Relaxed structures from a DFT study of Mg substituting for Si at the (110) twin boundary in MnP-type NiSi

They can include metastable forms and reference structures, such as a clean host or a free molecule. Learned potentials proposed many of the starting structures, and made any amorphous part.

A slab (1 Mg, 72 Ni and 71 Si atoms), relaxed in r2SCAN with the first 24 atoms held:
144
Lattice="5.5689 6.1081 0 -5.5689 6.1081 0 0 0 37.12" pbc="T T F"
Si -1.821 2.359 17.306
Si -1.821 8.467 17.306
Ni 0.339 1.717 17.931
Ni -2.386 4.613 17.909
Ni 3.183 4.613 17.909
Ni 0.339 7.825 17.931
Si 1.032 3.9 18.268
Si 1.032 10.008 18.268
Si -3.737 6.305 18.835
Si 1.832 6.305 18.835
Ni -0.304 5.476 19.248
Ni -3.089 8.527 19.225
Ni 2.48 8.527 19.225
Ni -0.304 11.584 19.248
Si -0.96 3.261 19.644
Si -0.96 9.369 19.644
Si -1.754 6.962 20.218
Si 3.815 6.962 20.218
Ni -2.452 4.786 20.535
Ni 3.117 4.786 20.535
Ni 0.395 1.574 20.56
Ni 0.395 7.682 20.56
Si -4.607 5.432 21.175
Si 0.962 5.431 21.175
Si -1.678 5.716 6.491
Si 3.891 5.716 6.492
Ni 0.267 0.666 6.888
Ni -2.466 3.628 6.943
Ni 3.103 3.628 6.943
Ni 0.267 6.774 6.888
Si 0.972 2.784 7.089
Si 0.973 8.892 7.088
Si -3.854 5.219 7.542
Si 1.714 5.219 7.542
Ni -3.097 7.356 8.02
Ni 2.472 7.356 8.02
Ni -0.347 4.449 8.071
Ni -0.347 10.557 8.071
Si -0.967 6.74 8.692
Si 4.603 6.74 8.692
Si -1.859 2.969 8.978
Si -1.859 9.077 8.978
Ni 0.361 2.301 9.464
Ni -2.452 5.244 9.476
Ni 3.117 5.244 9.475
Ni 0.361 8.409 9.463
Si 0.935 4.536 9.973
Si 0.935 10.644 9.973
Si -3.68 6.993 10.336
Si 1.889 6.993 10.335
Ni 2.45 3.13 10.918
Ni -0.332 6.241 10.872
Ni 5.237 6.241 10.873
Ni 2.45 9.238 10.918
Si -0.926 2.394 11.379
Si -0.926 8.502 11.378
Si -1.857 4.844 11.763
Si 3.712 4.844 11.763
Ni 0.348 4.104 12.251
Ni -2.437 7.095 12.316
Ni 3.131 7.095 12.316
Ni 0.348 10.212 12.251
Si -4.626 6.37 12.77
Si 0.942 6.37 12.77
Si 1.857 2.697 13.176
Si 1.857 8.806 13.176
Ni -0.329 1.974 13.664
Ni -3.115 4.958 13.698
Ni 2.454 4.958 13.697
Ni -0.329 8.082 13.664
Si -0.923 4.232 14.151
Si -0.923 10.34 14.151
Si -1.835 6.658 14.596
Si 3.734 6.657 14.597
Ni -5.215 5.937 15.037
Ni 0.354 5.936 15.036
Ni -2.43 2.811 15.074
Ni -2.43 8.919 15.074
Si 0.942 2.056 15.608
Si 0.942 8.164 15.608
Si -3.678 4.532 15.966
Si 1.892 4.533 15.966
Ni -0.319 3.791 16.38
Ni -0.319 9.899 16.379
Ni -3.122 6.759 16.512
Ni 2.447 6.759 16.514
Si -0.886 6.076 16.999
Si 4.683 6.076 17
Si 1.892 3.037 21.466
Si 1.901 9.141 21.471
Ni -0.347 3.727 21.954
Ni -0.336 9.828 21.956
Ni -3.108 6.864 22.104
Ni 2.464 6.859 22.123
Si -0.892 1.501 22.515
Si -0.892 7.6 22.505
Si 3.738 5.128 22.85
Si -1.842 5.134 22.868
Ni -2.434 2.908 23.438
Ni -5.217 5.885 23.409
Ni 0.353 5.885 23.41
Ni -2.436 9.012 23.423
Si 0.946 3.624 23.86
Si 0.962 9.739 23.865
Si -3.724 7.321 24.328
Si 1.862 7.318 24.358
Ni -0.343 1.939 24.775
Ni -3.114 5.066 24.802
Ni 2.456 5.068 24.762
Ni -0.326 8.05 24.752
Si -0.939 5.802 25.313
Si 4.642 5.809 25.326
Si -1.876 3.339 25.713
Si -1.839 9.468 25.663
Ni 0.328 4.081 26.111
Ni 0.373 10.221 26.116
Ni -2.435 7.209 26.201
Ni 3.136 7.189 26.28
Si 0.93 1.841 26.719
Si 0.912 7.957 26.72
Si 1.81 5.485 27.023
Si -3.694 5.513 27.142
Ni 2.446 3.271 27.556
Ni -0.341 6.203 27.595
Ni 5.286 6.238 27.603
Ni 2.444 9.376 27.635
Si -0.942 10.071 27.989
Si -0.954 4.005 28.05
Si -1.849 7.668 28.446
Si 3.821 7.7 28.552
Ni 3.179 5.526 28.778
Ni 0.363 2.364 28.926
Ni 0.282 8.369 28.886
Ni -2.48 5.401 29.08
Si 1.139 6.211 29.452
Si -4.63 6.266 29.635
Si 2.026 3.89 29.924
Si 1.571 9.954 29.907
Ni -0.146 4.572 30.076
Ni -0.479 10.701 30.059
Ni -3.147 7.829 30.151
Ni 2.34 7.909 30.161
Si -1.641 3.193 30.675
Mg -0.957 6.854 30.939

A slab (1 Mg, 72 Ni and 71 Si atoms), relaxed in r2SCAN with the first 24 atoms held:
144
Lattice="5.5689 6.1081 0 -5.5689 6.1081 0 0 0 37.12" pbc="T T F"
Si -1.821 2.359 17.306
Si -1.821 8.467 17.306
Ni 0.339 1.717 17.931
Ni -2.386 4.613 17.909
Ni 3.183 4.613 17.909
Ni 0.339 7.825 17.931
Si 1.032 3.9 18.268
Si 1.032 10.008 18.268
Si -3.737 6.305 18.835
Si 1.832 6.305 18.835
Ni -0.304 5.476 19.248
Ni -3.089 8.527 19.225
Ni 2.48 8.527 19.225
Ni -0.304 11.584 19.248
Si -0.96 3.261 19.644
Si -0.96 9.369 19.644
Si -1.754 6.962 20.218
Si 3.815 6.962 20.218
Ni -2.452 4.786 20.535
Ni 3.117 4.786 20.535
Ni 0.395 1.574 20.56
Ni 0.395 7.682 20.56
Si -4.607 5.432 21.175
Si 0.962 5.431 21.175
Mg 0.894 6.129 6.487
Si -1.82 5.848 6.587
Ni 0.016 0.411 6.778
Si 3.451 5.676 6.945
Si 0.507 2.55 7.032
Ni -2.473 3.669 6.973
Ni -1.016 7.989 7.038
Si 1.037 8.84 7.087
Si -3.98 5.167 7.562
Ni 2.107 3.971 7.711
Ni -0.38 4.434 8.009
Ni -3.266 7.337 7.995
Ni -0.486 10.453 8.015
Ni 2.52 7.484 8.216
Si -0.832 6.556 8.721
Si 4.689 6.777 8.748
Si -1.789 3.022 9.024
Si -1.938 9.005 8.965
Ni 0.313 8.383 9.437
Ni 0.41 2.39 9.528
Ni -2.516 5.246 9.461
Ni 3.187 5.291 9.543
Si 1.001 4.633 9.829
Si 0.842 10.626 9.958
Si -3.689 6.991 10.363
Si 1.864 6.983 10.369
Ni 2.447 3.146 10.924
Ni -0.341 6.261 10.912
Ni 5.249 6.257 10.915
Ni 2.427 9.238 10.885
Si -0.937 2.399 11.401
Si -0.95 8.519 11.364
Si -1.883 4.846 11.75
Si 3.716 4.852 11.778
Ni 0.343 4.105 12.196
Ni -2.435 7.099 12.341
Ni 3.131 7.106 12.339
Ni 0.342 10.209 12.258
Si -4.613 6.373 12.789
Si 0.945 6.367 12.787
Si 1.847 2.708 13.17
Si 1.855 8.815 13.17
Ni -0.33 1.979 13.676
Ni -3.111 4.955 13.708
Ni 2.453 4.956 13.7
Ni -0.329 8.084 13.664
Si -0.912 4.233 14.128
Si -0.924 10.342 14.152
Si -1.829 6.655 14.605
Si 3.735 6.655 14.609
Ni -5.213 5.933 15.044
Ni 0.355 5.935 15.039
Ni -2.427 2.811 15.067
Ni -2.432 8.918 15.071
Si 0.946 2.054 15.611
Si 0.942 8.162 15.608
Si -3.673 4.528 15.969
Si 1.893 4.532 15.966
Ni -0.318 3.787 16.373
Ni -0.318 9.897 16.38
Ni -3.121 6.758 16.517
Ni 2.446 6.761 16.522
Si -0.885 6.075 16.999
Si 4.684 6.076 17.003
Si 1.897 3.034 21.467
Si 1.897 9.142 21.467
Ni -0.342 3.723 21.957
Ni -0.342 9.832 21.956
Ni -3.105 6.86 22.112
Ni 2.464 6.86 22.112
Si -0.891 1.494 22.507
Si -0.891 7.603 22.507
Si -1.838 5.129 22.864
Si 3.731 5.129 22.864
Ni -2.435 2.901 23.431
Ni -5.216 5.883 23.408
Ni 0.353 5.883 23.407
Ni -2.435 9.009 23.43
Si 0.954 3.628 23.864
Si 0.954 9.736 23.864
Si -3.719 7.315 24.341
Si 1.85 7.315 24.341
Ni -0.333 1.936 24.758
Ni -3.113 5.062 24.791
Ni 2.456 5.062 24.791
Ni -0.333 8.044 24.758
Si -0.927 5.799 25.323
Si 4.642 5.799 25.323
Si -1.86 3.34 25.685
Si -1.86 9.448 25.684
Ni 0.35 4.076 26.117
Ni 0.35 10.185 26.116
Ni -2.436 7.2 26.231
Ni 3.133 7.199 26.232
Si 0.909 1.817 26.721
Si 0.909 7.925 26.721
Si -3.727 5.487 27.081
Si 1.841 5.487 27.08
Ni 2.44 3.239 27.599
Ni -0.317 6.192 27.611
Ni 5.253 6.192 27.612
Ni 2.439 9.347 27.6
Si -0.971 3.976 27.994
Si -0.971 10.084 27.993
Si -1.796 7.628 28.52
Si 3.774 7.629 28.521
Ni 0.312 2.35 28.91
Ni -2.43 5.446 28.912
Ni 3.139 5.447 28.91
Ni 0.31 8.458 28.91
Si -4.502 6.297 29.512
Si 1.067 6.297 29.511
Si 1.751 3.906 29.874
Si 1.749 10.014 29.875
Ni -0.296 4.686 30.008
Ni -0.298 10.796 30.007
Ni -3.199 7.906 30.16
Ni 2.37 7.906 30.159
Si -1.513 3.049 30.623
Si -1.51 9.154 30.622

A slab (1 Mg, 72 Ni and 71 Si atoms), relaxed in r2SCAN with the first 24 atoms held:
144
Lattice="5.5689 6.1081 0 -5.5689 6.1081 0 0 0 37.12" pbc="T T F"
Si -1.821 2.359 17.306
Si -1.821 8.467 17.306
Ni 0.339 1.717 17.931
Ni -2.386 4.613 17.909
Ni 3.183 4.613 17.909
Ni 0.339 7.825 17.931
Si 1.032 3.9 18.268
Si 1.032 10.008 18.268
Si -3.737 6.305 18.835
Si 1.832 6.305 18.835
Ni -0.304 5.476 19.248
Ni -3.089 8.527 19.225
Ni 2.48 8.527 19.225
Ni -0.304 11.584 19.248
Si -0.96 3.261 19.644
Si -0.96 9.369 19.644
Si -1.754 6.962 20.218
Si 3.815 6.962 20.218
Ni -2.452 4.786 20.535
Ni 3.117 4.786 20.535
Ni 0.395 1.574 20.56
Ni 0.395 7.682 20.56
Si -4.607 5.432 21.175
Si 0.962 5.431 21.175
Si -1.678 5.715 6.491
Si 3.891 5.715 6.49
Ni 0.267 0.665 6.888
Ni -2.466 3.627 6.942
Ni 3.103 3.627 6.942
Ni 0.267 6.774 6.888
Si 0.972 2.783 7.088
Si 0.972 8.891 7.088
Si -3.854 5.218 7.542
Si 1.714 5.218 7.542
Ni -3.097 7.355 8.02
Ni 2.472 7.355 8.02
Ni -0.347 4.448 8.07
Ni -0.347 10.556 8.07
Si -0.966 6.739 8.691
Si 4.603 6.739 8.691
Si -1.859 2.968 8.977
Si -1.859 9.076 8.977
Ni 0.361 2.3 9.463
Ni -2.452 5.243 9.475
Ni 3.117 5.243 9.475
Ni 0.361 8.408 9.463
Si 0.935 4.535 9.973
Si 0.935 10.643 9.973
Si -3.681 6.992 10.335
Si 1.889 6.993 10.335
Ni 2.45 3.129 10.917
Ni -0.332 6.241 10.872
Ni 5.237 6.24 10.872
Ni 2.45 9.237 10.918
Si -0.926 2.394 11.378
Si -0.926 8.502 11.378
Si -1.857 4.843 11.762
Si 3.712 4.843 11.763
Ni 0.348 4.103 12.25
Ni -2.438 7.094 12.315
Ni 3.131 7.094 12.315
Ni 0.348 10.211 12.251
Si -4.627 6.369 12.77
Si 0.942 6.369 12.77
Si 1.857 2.697 13.176
Si 1.857 8.805 13.176
Ni -0.329 1.974 13.664
Ni -3.115 4.957 13.697
Ni 2.454 4.958 13.698
Ni -0.329 8.081 13.664
Si -0.923 4.232 14.15
Si -0.923 10.339 14.151
Si -1.835 6.657 14.596
Si 3.734 6.657 14.596
Ni -5.215 5.936 15.036
Ni 0.354 5.936 15.037
Ni -2.43 2.811 15.074
Ni -2.43 8.918 15.074
Si 0.942 2.056 15.607
Si 0.942 8.164 15.607
Si -3.677 4.533 15.965
Si 1.892 4.532 15.966
Ni -0.319 3.791 16.379
Ni -0.318 9.899 16.38
Ni -3.121 6.759 16.512
Ni 2.447 6.759 16.513
Si -0.886 6.076 16.999
Si 4.683 6.076 16.999
Si 1.898 3.035 21.475
Si 1.894 9.146 21.477
Ni -0.339 3.722 21.956
Ni -0.341 9.833 21.971
Ni -3.107 6.864 22.105
Ni 2.46 6.867 22.104
Si -0.901 1.496 22.505
Si -0.892 7.614 22.516
Si -1.84 5.127 22.847
Si 3.719 5.131 22.874
Ni -2.438 2.907 23.441
Ni -5.222 5.879 23.401
Ni 0.358 5.894 23.386
Ni -2.434 9.011 23.447
Si 0.961 3.638 23.866
Si 0.94 9.735 23.893
Si -3.733 7.316 24.321
Si 1.839 7.324 24.331
Ni -0.333 1.944 24.748
Ni -3.116 5.061 24.778
Ni 2.456 5.065 24.818
Ni -0.335 8.052 24.796
Si -0.94 5.782 25.252
Si 4.646 5.794 25.318
Si -1.831 3.366 25.709
Si -1.871 9.464 25.724
Ni 0.368 4.086 26.111
Ni -2.438 7.215 26.189
Ni 3.144 7.212 26.185
Ni 0.335 10.198 26.183
Si 0.932 1.816 26.689
Si 0.949 7.956 26.765
Si -3.668 5.485 27.075
Si 1.841 5.52 27.154
Ni -0.337 6.222 27.418
Ni 2.423 3.245 27.645
Ni 5.254 6.176 27.599
Ni 2.473 9.392 27.608
Si -0.833 4.009 28.064
Si -1.016 10.127 28.088
Si -1.703 7.644 28.446
Si 3.678 7.645 28.371
Ni 0.338 2.145 28.887
Ni -2.311 5.464 28.925
Ni 0.373 8.574 28.968
Ni 3.019 5.376 29.093
Si -4.392 6.182 29.468
Si 1.607 3.715 29.919
Mg 0.27 6.079 29.964
Si 1.943 9.943 30.031
Ni -1.424 3.273 30.089
Ni 2.385 7.697 30.136
Ni -3.095 7.814 30.128
Ni -0.281 10.834 30.149
Si 4.453 6.836 30.535
Si -1.351 9.008 30.601

A slab (1 Mg, 72 Ni and 71 Si atoms), relaxed in r2SCAN with the first 24 atoms held:
144
Lattice="5.5689 6.1081 0 -5.5689 6.1081 0 0 0 37.12" pbc="T T F"
Si -1.821 2.359 17.306
Si -1.821 8.467 17.306
Ni 0.339 1.717 17.931
Ni -2.386 4.613 17.909
Ni 3.183 4.613 17.909
Ni 0.339 7.825 17.931
Si 1.032 3.9 18.268
Si 1.032 10.008 18.268
Si -3.737 6.305 18.835
Si 1.832 6.305 18.835
Ni -0.304 5.476 19.248
Ni -3.089 8.527 19.225
Ni 2.48 8.527 19.225
Ni -0.304 11.584 19.248
Si -0.96 3.261 19.644
Si -0.96 9.369 19.644
Si -1.754 6.962 20.218
Si 3.815 6.962 20.218
Ni -2.452 4.786 20.535
Ni 3.117 4.786 20.535
Ni 0.395 1.574 20.56
Ni 0.395 7.682 20.56
Si -4.607 5.432 21.175
Si 0.962 5.431 21.175
Mg 3.763 6.012 6.054
Si -1.678 5.728 6.542
Ni 0.365 0.735 6.925
Ni 3.094 3.576 6.939
Ni 0.309 6.753 6.883
Ni -2.477 3.622 6.965
Si 0.986 2.818 7.094
Si 0.92 8.912 7.106
Si -3.86 5.226 7.555
Si 1.766 5.204 7.551
Ni -0.334 4.469 8.099
Ni -3.045 7.361 8.066
Ni 2.408 7.432 8.122
Ni -0.359 10.607 8.07
Si 4.566 6.744 8.595
Si -0.927 6.771 8.7
Si -1.837 2.987 8.998
Si -1.847 9.12 8.99
Ni 0.359 2.296 9.444
Ni -2.436 5.256 9.486
Ni 3.107 5.274 9.498
Ni 0.36 8.452 9.505
Si 0.94 4.54 9.985
Si 0.943 10.67 9.966
Si -3.683 7.003 10.333
Si 1.867 7.002 10.37
Ni 2.445 3.139 10.931
Ni -0.33 6.245 10.881
Ni 5.233 6.253 10.85
Ni 2.455 9.25 10.919
Si -0.913 2.394 11.373
Si -0.94 8.508 11.391
Si -1.851 4.846 11.765
Si 3.718 4.855 11.764
Ni 0.349 10.213 12.245
Ni 0.348 4.107 12.265
Ni -2.442 7.096 12.321
Ni 3.137 7.101 12.318
Si -4.636 6.367 12.759
Si 0.943 6.375 12.777
Si 1.855 2.696 13.18
Si 1.856 8.805 13.175
Ni -0.329 1.971 13.662
Ni -3.119 4.957 13.691
Ni 2.454 4.958 13.698
Ni -0.331 8.086 13.674
Si -0.925 10.343 14.146
Si -0.929 4.231 14.155
Si -1.84 6.656 14.597
Si 3.734 6.657 14.598
Ni -5.216 5.935 15.036
Ni 0.35 5.935 15.037
Ni -2.431 2.808 15.075
Ni -2.431 8.919 15.075
Si 0.94 2.055 15.607
Si 0.943 8.162 15.612
Si -3.676 4.534 15.963
Si 1.891 4.532 15.965
Ni -0.32 3.791 16.383
Ni -0.318 9.898 16.377
Ni -3.124 6.76 16.517
Ni 2.448 6.758 16.517
Si -0.888 6.077 16.999
Si 4.684 6.075 16.999
Si 1.897 3.034 21.467
Si 1.897 9.143 21.467
Ni -0.342 3.723 21.957
Ni -0.342 9.832 21.956
Ni -3.105 6.86 22.112
Ni 2.463 6.86 22.112
Si -0.892 1.495 22.506
Si -0.891 7.603 22.507
Si -1.838 5.13 22.864
Si 3.731 5.129 22.864
Ni -2.435 2.902 23.431
Ni -5.216 5.883 23.407
Ni 0.353 5.883 23.407
Ni -2.435 9.01 23.431
Si 0.954 3.628 23.864
Si 0.954 9.736 23.864
Si -3.719 7.315 24.341
Si 1.851 7.316 24.341
Ni -0.333 1.936 24.757
Ni -3.113 5.062 24.791
Ni 2.456 5.062 24.791
Ni -0.333 8.044 24.758
Si -0.926 5.799 25.323
Si 4.642 5.799 25.323
Si -1.86 3.34 25.685
Si -1.86 9.448 25.685
Ni 0.35 4.077 26.117
Ni 0.35 10.185 26.116
Ni -2.436 7.199 26.231
Ni 3.133 7.2 26.231
Si 0.909 1.817 26.721
Si 0.909 7.926 26.721
Si -3.727 5.487 27.081
Si 1.842 5.487 27.081
Ni 2.439 3.239 27.599
Ni -0.316 6.192 27.611
Ni 5.253 6.191 27.611
Ni 2.44 9.347 27.599
Si -0.971 3.976 27.993
Si -0.971 10.084 27.993
Si -1.795 7.629 28.52
Si 3.774 7.628 28.52
Ni 0.311 2.35 28.91
Ni -2.43 5.447 28.911
Ni 3.139 5.446 28.911
Ni 0.311 8.458 28.91
Si -4.502 6.297 29.511
Si 1.068 6.297 29.512
Si 1.75 3.906 29.875
Si 1.75 10.014 29.874
Ni -0.297 4.687 30.007
Ni -0.297 10.795 30.007
Ni -3.199 7.906 30.159
Ni 2.37 7.906 30.159
Si -1.511 3.047 30.622
Si -1.512 9.156 30.622

A slab (1 Mg, 72 Ni and 71 Si atoms), relaxed in r2SCAN with the first 24 atoms held:
144
Lattice="5.5689 6.1081 0 -5.5689 6.1081 0 0 0 37.12" pbc="T T F"
Si -1.821 2.359 17.306
Si -1.821 8.467 17.306
Ni 0.339 1.717 17.931
Ni -2.386 4.613 17.909
Ni 3.183 4.613 17.909
Ni 0.339 7.825 17.931
Si 1.032 3.9 18.268
Si 1.032 10.008 18.268
Si -3.737 6.305 18.835
Si 1.832 6.305 18.835
Ni -0.304 5.476 19.248
Ni -3.089 8.527 19.225
Ni 2.48 8.527 19.225
Ni -0.304 11.584 19.248
Si -0.96 3.261 19.644
Si -0.96 9.369 19.644
Si -1.754 6.962 20.218
Si 3.815 6.962 20.218
Ni -2.452 4.786 20.535
Ni 3.117 4.786 20.535
Ni 0.395 1.574 20.56
Ni 0.395 7.682 20.56
Si -4.607 5.432 21.175
Si 0.962 5.431 21.175
Si -1.703 5.748 6.586
Ni 0.351 0.821 6.948
Ni 0.296 6.774 6.893
Ni 3.198 3.626 6.983
Ni -2.519 3.662 6.981
Si 1.118 2.889 7.127
Si 0.867 8.953 7.132
Si -3.91 5.257 7.545
Si 1.865 5.301 7.503
Ni -0.292 4.472 8.044
Ni -3.037 7.366 8.06
Ni 2.375 7.481 8.156
Ni -0.363 10.649 8.192
Si 4.502 6.737 8.557
Si -0.905 6.775 8.72
Si -1.817 3.005 8.973
Si -1.852 9.125 9.036
Ni 0.36 2.302 9.417
Ni -2.429 5.262 9.465
Ni 3.094 5.286 9.528
Ni 0.347 8.47 9.55
Si 0.932 4.554 9.956
Si 0.983 10.676 9.995
Si -3.676 7.016 10.333
Si 1.853 7.005 10.382
Ni 5.237 6.25 10.813
Ni 2.434 3.154 10.943
Ni -0.336 6.256 10.895
Ni 2.474 9.246 10.916
Si -0.901 2.386 11.358
Si -0.956 8.513 11.418
Si -1.848 4.848 11.758
Si 3.725 4.86 11.775
Ni 0.346 4.106 12.244
Ni 0.355 10.211 12.247
Ni -2.45 7.096 12.328
Ni 3.143 7.101 12.306
Si -4.644 6.364 12.746
Si 0.944 6.373 12.786
Si 1.846 2.699 13.184
Si 1.864 8.802 13.177
Ni -0.33 1.973 13.659
Ni -3.118 4.956 13.685
Ni 2.454 4.959 13.703
Ni -0.329 8.084 13.683
Si -0.923 4.233 14.146
Si -0.924 10.34 14.149
Si -1.839 6.651 14.601
Si 3.733 6.661 14.591
Ni -5.217 5.935 15.03
Ni 0.351 5.936 15.045
Ni -2.428 2.814 15.078
Ni -2.433 8.917 15.076
Si 0.938 2.054 15.605
Si 0.948 8.163 15.615
Si -3.677 4.536 15.962
Si 1.891 4.53 15.967
Ni -0.319 3.791 16.381
Ni -0.317 9.898 16.376
Ni -3.126 6.76 16.517
Ni 2.451 6.756 16.514
Si -0.89 6.078 17.002
Si 4.686 6.075 16.997
Si 1.899 3.035 21.468
Si 1.893 9.145 21.46
Ni -0.339 3.725 21.955
Ni -0.345 9.835 21.951
Ni -3.105 6.861 22.117
Ni 2.463 6.86 22.11
Si -0.888 1.493 22.504
Si -0.891 7.605 22.51
Si -1.836 5.131 22.861
Si 3.73 5.131 22.864
Ni -2.432 2.906 23.413
Ni -5.213 5.885 23.413
Ni 0.349 5.882 23.417
Ni -2.433 9.012 23.433
Si 0.963 3.63 23.861
Si 0.955 9.735 23.852
Si 1.846 7.326 24.331
Si -3.708 7.317 24.355
Ni -0.322 1.938 24.75
Ni -3.111 5.063 24.787
Ni 2.456 5.071 24.794
Ni -0.339 8.049 24.76
Si -0.923 5.819 25.348
Si 4.629 5.806 25.314
Si -1.829 3.356 25.644
Si -1.868 9.454 25.698
Ni 0.369 4.108 26.113
Ni 0.334 10.197 26.098
Ni 3.132 7.213 26.212
Ni -2.437 7.204 26.262
Si 0.9 1.852 26.734
Si 0.914 7.932 26.706
Si -3.771 5.518 27.043
Si 1.875 5.502 27.116
Ni 2.434 9.391 27.513
Ni 2.444 3.26 27.628
Ni 5.23 6.221 27.613
Ni -0.28 6.216 27.653
Si -0.972 3.991 27.984
Si -0.938 10.099 28.021
Si -1.747 7.696 28.535
Si 3.716 7.679 28.466
Ni -2.432 5.533 28.812
Ni 0.254 2.324 28.931
Ni 0.378 8.467 28.904
Ni 3.158 5.424 28.998
Si -4.496 6.266 29.519
Si 1.043 6.294 29.616
Si 1.96 9.979 29.818
Si 1.647 3.902 29.865
Ni -0.393 4.699 30.015
Ni -3.212 7.94 30.133
Ni -0.146 10.648 30.067
Ni 2.436 7.838 30.218
Si -1.61 9.271 30.722
Si -1.449 3 30.856
Mg 4.381 6.447 31.189

A slab (72 Ni and 72 Si atoms), relaxed in r2SCAN with the first 24 atoms held:
144
Lattice="5.5689 6.1081 0 -5.5689 6.1081 0 0 0 37.12" pbc="T T F"
Si -1.821 2.359 17.306
Si -1.821 8.467 17.306
Ni 0.339 1.717 17.931
Ni -2.386 4.613 17.909
Ni 3.183 4.613 17.909
Ni 0.339 7.825 17.931
Si 1.032 3.9 18.268
Si 1.032 10.008 18.268
Si -3.737 6.305 18.835
Si 1.832 6.305 18.835
Ni -0.304 5.476 19.248
Ni -3.089 8.527 19.225
Ni 2.48 8.527 19.225
Ni -0.304 11.584 19.248
Si -0.96 3.261 19.644
Si -0.96 9.369 19.644
Si -1.754 6.962 20.218
Si 3.815 6.962 20.218
Ni -2.452 4.786 20.535
Ni 3.117 4.786 20.535
Ni 0.395 1.574 20.56
Ni 0.395 7.682 20.56
Si -4.607 5.432 21.175
Si 0.962 5.431 21.175
Si -1.68 5.719 6.492
Si 3.889 5.719 6.492
Ni 0.265 0.67 6.889
Ni -2.468 3.632 6.944
Ni 3.1 3.632 6.944
Ni 0.265 6.778 6.889
Si 0.97 2.787 7.09
Si 0.97 8.895 7.09
Si -3.856 5.223 7.543
Si 1.712 5.223 7.543
Ni -3.099 7.36 8.022
Ni 2.47 7.36 8.021
Ni -0.349 4.452 8.072
Ni -0.349 10.561 8.072
Si -0.969 6.743 8.693
Si 4.601 6.744 8.692
Si -1.861 2.972 8.979
Si -1.861 9.081 8.979
Ni 0.359 2.304 9.465
Ni -2.454 5.247 9.476
Ni 3.115 5.247 9.476
Ni 0.359 8.412 9.464
Si 0.933 4.539 9.974
Si 0.933 10.647 9.974
Si -3.682 6.996 10.337
Si 1.887 6.996 10.337
Ni 2.448 3.133 10.919
Ni -0.334 6.244 10.873
Ni 5.235 6.244 10.873
Ni 2.448 9.241 10.919
Si -0.928 2.397 11.379
Si -0.928 8.505 11.379
Si -1.859 4.846 11.764
Si 3.711 4.846 11.763
Ni 0.347 4.106 12.251
Ni -2.439 7.097 12.317
Ni 3.13 7.097 12.317
Ni 0.347 10.214 12.252
Si -4.628 6.372 12.771
Si 0.941 6.372 12.771
Si 1.855 2.699 13.177
Si 1.855 8.807 13.177
Ni -0.33 1.976 13.665
Ni -3.117 4.96 13.699
Ni 2.452 4.96 13.698
Ni -0.33 8.084 13.665
Si -0.925 4.234 14.152
Si -0.924 10.342 14.151
Si -1.836 6.659 14.597
Si 3.733 6.659 14.597
Ni -5.216 5.938 15.037
Ni 0.353 5.938 15.037
Ni -2.431 2.812 15.075
Ni -2.431 8.92 15.075
Si 0.941 2.057 15.608
Si 0.941 8.165 15.608
Si -3.679 4.533 15.966
Si 1.891 4.534 15.966
Ni -0.32 3.792 16.38
Ni -0.32 9.9 16.38
Ni -3.123 6.76 16.513
Ni 2.446 6.76 16.514
Si -0.887 6.077 16.999
Si 4.682 6.077 17
Si 1.892 3.039 21.465
Si 1.898 9.143 21.471
Ni -0.347 3.729 21.954
Ni -0.34 9.832 21.956
Ni -3.109 6.867 22.102
Ni 2.461 6.862 22.12
Si -0.895 1.503 22.512
Si -0.894 7.602 22.506
Si -1.846 5.134 22.864
Si 3.732 5.131 22.852
Ni -2.435 2.908 23.442
Ni -5.22 5.887 23.405
Ni 0.353 5.887 23.412
Ni -2.435 9.017 23.425
Si 0.948 3.626 23.858
Si 0.959 9.741 23.861
Si -3.734 7.326 24.318
Si 1.858 7.32 24.358
Ni -0.344 1.941 24.773
Ni -3.116 5.064 24.8
Ni 2.456 5.069 24.779
Ni -0.323 8.051 24.755
Si -0.937 5.8 25.309
Si 4.646 5.808 25.32
Si -1.874 3.342 25.71
Si -1.834 9.472 25.665
Ni 0.332 4.088 26.113
Ni 0.366 10.209 26.119
Ni -2.441 7.206 26.177
Ni 3.142 7.194 26.27
Si 0.918 1.844 26.725
Si 0.905 7.957 26.745
Si 1.817 5.503 27.038
Si -3.699 5.503 27.119
Ni 2.426 3.293 27.548
Ni -0.344 6.196 27.613
Ni 5.29 6.228 27.605
Ni 2.451 9.359 27.645
Si -0.936 3.975 28.048
Si -0.931 10.068 28.019
Si -1.871 7.706 28.341
Si 3.851 7.678 28.53
Ni 3.177 5.504 28.828
Ni 0.41 2.381 29.013
Ni -2.459 5.409 29.031
Ni 0.247 8.328 28.976
Si 1.158 6.221 29.468
Si -4.59 6.277 29.622
Si 2 3.859 29.941
Si 1.625 9.948 29.907
Ni -0.23 4.651 30.091
Ni 2.391 7.907 30.131
Ni -0.413 10.734 30.061
Ni -3.022 7.768 30.19
Si -1.038 6.722 30.491
Si -1.466 2.997 30.668
